Relaxed surfaces of Zr4N (P-3m1)

Miller indices refer to the conventional cell with roughly a = 3.3 Å, c = 10.4 Å. A slab's termination, or an adsorbate's site, needn't be the most stable one. Unless it was free, the lattice is the bulk crystal's, which may come from another functional.

A (01-12) slab (6 N and 24 Zr atoms), relaxed in r2SCAN:
30
Lattice="3.2541 0 0 0 11.8817 0 0 0 27.84" pbc="T T F"
Zr 0 4.319 7.609
Zr 1.627 10.361 7.605
N 0 11.835 7.697
Zr 1.627 1.528 8.012
Zr 0 7.536 8.012
Zr 1.627 5.636 9.893
Zr 0 11.586 10.043
N 1.627 1.325 10.211
Zr 1.627 8.787 10.332
Zr 0 2.899 10.416
Zr 0 7.05 12.449
Zr 1.627 1.087 12.482
N 0 2.67 12.692
Zr 1.627 4.248 12.891
Zr 0 10.183 12.89
Zr 0 2.437 14.949
Zr 1.627 8.383 14.95
N 1.627 4.014 15.148
Zr 0 5.597 15.358
Zr 1.627 11.516 15.391
Zr 1.627 3.785 17.424
Zr 0 9.779 17.508
N 0 5.359 17.629
Zr 1.627 6.98 17.797
Zr 0 1.048 17.947
Zr 0 5.156 19.828
Zr 1.627 11.03 19.828
N 1.627 6.731 20.143
Zr 1.627 2.365 20.231
Zr 0 8.205 20.235

A (01-11) slab (6 N and 24 Zr atoms), relaxed in r2SCAN:
30
Lattice="3.2541 0 0 -1.6271 10.8328 0 0 0 30.1808" pbc="T T F"
Zr 1.627 6.512 7.661
Zr 0 9.304 7.827
N 1.627 10.754 8.227
Zr 1.627 1.342 8.867
Zr 0 4.318 9.218
Zr 0 7.242 10.198
Zr 1.627 10.022 10.475
N 1.627 0.724 10.985
Zr 0 2.236 11.556
Zr 1.627 5.027 11.835
Zr 1.627 8.009 12.928
Zr 0 10.823 13.147
N 0 1.476 13.722
Zr 1.627 2.953 14.302
Zr 0 5.771 14.529
Zr 0 8.728 15.652
Zr 0 0.713 15.879
N 1.627 2.19 16.459
Zr 0 3.675 17.034
Zr 1.627 6.49 17.253
Zr 1.627 9.472 18.346
Zr 1.627 1.43 18.625
N 0 2.941 19.196
Zr 1.627 4.476 19.705
Zr 0 7.256 19.983
Zr 0 10.181 20.963
Zr 0 2.324 21.314
N 1.627 3.744 21.954
Zr 0 5.194 22.353
Zr 1.627 7.986 22.52

A (0001) slab (1 N and 4 Zr atoms), relaxed in r2SCAN with the first 2 atoms held:
5
Lattice="3.2541 0 0 -1.6271 2.8181 0 0 0 22.807" pbc="T T F"
Zr 0 1.879 10.068
Zr 1.627 0.939 12.721
Zr 1.627 0.939 7.652
N 0 0 13.998
Zr 0 1.879 15.241

A (01-13) slab (6 N and 24 Zr atoms), relaxed in r2SCAN with the first 10 atoms held:
30
Lattice="3.2541 0 0 -1.6271 13.4493 0 0 0 27.2133" pbc="T T F"
Zr 1.627 5.139 11.883
Zr 1.627 1.947 12.048
N 0 3.543 11.966
Zr 1.627 12.743 12.985
Zr 1.627 9.564 13.138
Zr 0 6.911 14.075
Zr 0 3.719 14.239
N 1.627 5.315 14.157
Zr 1.627 1.065 15.176
Zr 0 11.336 15.33
N 0 0.07 7.571
Zr 1.627 1.634 7.675
Zr 0 12.03 7.722
Zr 1.627 9.253 8.643
Zr 1.627 5.906 8.74
Zr 0 3.417 9.731
N 1.627 1.777 9.82
Zr 0 0.16 9.913
Zr 0 10.898 10.701
Zr 0 7.692 10.8
Zr 1.627 8.73 16.248
Zr 1.627 5.506 16.449
N 0 7.107 16.361
Zr 0 2.843 17.4
Zr 1.627 13.055 17.403
Zr 0 10.408 18.465
Zr 0 7.329 18.559
N 1.627 8.924 18.603
Zr 1.627 1.126 19.416
Zr 1.627 4.46 19.394

A (01-14) slab (6 N and 24 Zr atoms), relaxed in r2SCAN:
30
Lattice="3.2541 0 0 0 15.3778 0 0 0 25.2018" pbc="T T F"
Zr 1.627 1.564 7.608
N 0 15.361 7.721
Zr 1.627 9.748 7.848
Zr 1.627 13.92 8.084
Zr 1.627 6.235 8.165
Zr 0 3.725 9.424
Zr 0 11.512 9.642
N 1.627 2.105 9.693
Zr 0 8.157 9.935
Zr 0 0.514 10.009
Zr 1.627 5.726 11.336
Zr 1.627 13.551 11.417
N 0 4.163 11.627
Zr 1.627 2.574 11.887
Zr 1.627 10.198 11.89
Zr 0 0.131 13.312
Zr 0 7.755 13.315
N 1.627 6.166 13.575
Zr 0 12.156 13.785
Zr 0 4.603 13.866
Zr 1.627 9.815 15.193
Zr 1.627 2.172 15.267
N 0 8.224 15.509
Zr 1.627 14.195 15.56
Zr 1.627 6.604 15.778
Zr 0 4.094 17.037
Zr 0 11.787 17.117
Zr 0 0.581 17.353
N 1.627 10.346 17.481
Zr 0 8.765 17.593
